Relaxed surfaces of ScPt9In4 (P63/mmc)

Miller indices refer to the conventional cell with roughly a = 5.6 Å, c = 18.3 Å. A slab's termination, or an adsorbate's site, needn't be the most stable one. Unless it was free, the lattice is the bulk crystal's, which may come from another functional.

A (0001) slab with H added as an adsorbate (HIn8Pt18Sc2), relaxed in r2SCAN with the first 20 atoms held:
29
Lattice="5.6185 0 0 -2.8092 4.8658 0 0 0 31.0392" pbc="T T F"
In 0 0 6.169
In 2.809 1.622 6.188
Pt 1.409 0.814 8.437
Pt 4.209 0.814 8.437
Pt 2.809 3.238 8.437
In 0 3.244 8.453
Sc 0 0 10.793
Pt 2.809 0 10.793
Pt -1.405 2.433 10.793
Pt 1.405 2.433 10.793
In 2.809 1.622 13.129
Pt 0 1.623 13.154
Pt -1.404 4.054 13.154
Pt 1.404 4.054 13.154
In 0 0 15.386
In 0 3.244 15.386
Pt 0 1.623 17.618
In 2.809 1.622 17.642
Pt -1.404 4.054 17.618
Pt 1.404 4.054 17.618
Pt -1.396 2.435 19.967
Pt 1.396 2.435 19.967
Pt 0 4.852 19.968
Sc 2.809 4.864 20.001
Pt 1.407 0.809 22.262
Pt 4.211 0.809 22.262
Pt 2.809 3.237 22.26
In 0 3.241 22.435
H 2.809 4.86 23.154

A (0001) slab with H added as an adsorbate (HIn8Pt18Sc2), relaxed in r2SCAN with the first 20 atoms held:
29
Lattice="5.6185 0 0 -2.8092 4.8658 0 0 0 31.0392" pbc="T T F"
In 0 0 6.169
In 2.809 1.622 6.188
Pt 1.409 0.814 8.437
Pt 4.209 0.814 8.437
Pt 2.809 3.238 8.437
In 0 3.244 8.453
Sc 0 0 10.793
Pt 2.809 0 10.793
Pt -1.405 2.433 10.793
Pt 1.405 2.433 10.793
In 2.809 1.622 13.129
Pt 0 1.623 13.154
Pt -1.404 4.054 13.154
Pt 1.404 4.054 13.154
In 0 0 15.386
In 0 3.244 15.386
Pt 0 1.623 17.618
In 2.809 1.622 17.642
Pt -1.404 4.054 17.618
Pt 1.404 4.054 17.618
Sc 0 0 19.943
Pt -1.395 2.439 19.981
Pt 1.395 2.439 19.981
Pt 0 4.854 19.981
Pt 1.345 0.776 22.271
Pt 4.274 0.776 22.271
Pt 2.809 3.313 22.271
In 0 3.244 22.478
H 2.809 1.622 22.892

A (0001) slab with S added as an adsorbate (In8Pt18SSc2), relaxed in r2SCAN with the first 20 atoms held:
29
Lattice="5.6185 0 0 -2.8092 4.8658 0 0 0 31.0392" pbc="T T F"
In 0 0 6.169
In 2.809 1.622 6.188
Pt 1.409 0.814 8.437
Pt 4.209 0.814 8.437
Pt 2.809 3.238 8.437
In 0 3.244 8.453
Sc 0 0 10.793
Pt 2.809 0 10.793
Pt -1.405 2.433 10.793
Pt 1.405 2.433 10.793
In 2.809 1.622 13.129
Pt 0 1.623 13.154
Pt -1.404 4.054 13.154
Pt 1.404 4.054 13.154
In 0 0 15.386
In 0 3.244 15.386
Pt 0 1.623 17.618
In 2.809 1.622 17.642
Pt -1.404 4.054 17.618
Pt 1.404 4.054 17.618
Sc 0 0 19.968
Pt 2.809 0.003 19.986
Pt 1.407 2.431 19.986
Pt 4.211 2.431 19.986
Pt 1.422 0.821 22.339
Pt 4.197 0.821 22.339
In 0 3.244 22.3
Pt 2.809 3.224 22.339
S 0 0 23.957

A (0001) slab with S added as an adsorbate (In8Pt18SSc2), relaxed in r2SCAN with the first 20 atoms held:
29
Lattice="5.6185 0 0 -2.8092 4.8658 0 0 0 31.0392" pbc="T T F"
In 0 0 6.169
In 2.809 1.622 6.188
Pt 1.409 0.814 8.437
Pt 4.209 0.814 8.437
Pt 2.809 3.238 8.437
In 0 3.244 8.453
Sc 0 0 10.793
Pt 2.809 0 10.793
Pt -1.405 2.433 10.793
Pt 1.405 2.433 10.793
In 2.809 1.622 13.129
Pt 0 1.623 13.154
Pt -1.404 4.054 13.154
Pt 1.404 4.054 13.154
In 0 0 15.386
In 0 3.244 15.386
Pt 0 1.623 17.618
In 2.809 1.622 17.642
Pt -1.404 4.054 17.618
Pt 1.404 4.054 17.618
Sc 5.604 0.008 19.969
Pt 1.394 2.439 19.998
Pt -1.393 2.454 19.978
Pt -0.013 4.845 19.978
Pt 4.199 0.82 22.2
Pt 1.381 0.867 22.27
Pt 2.749 3.237 22.27
In 0.047 3.217 22.514
S -1.741 4.249 24.036
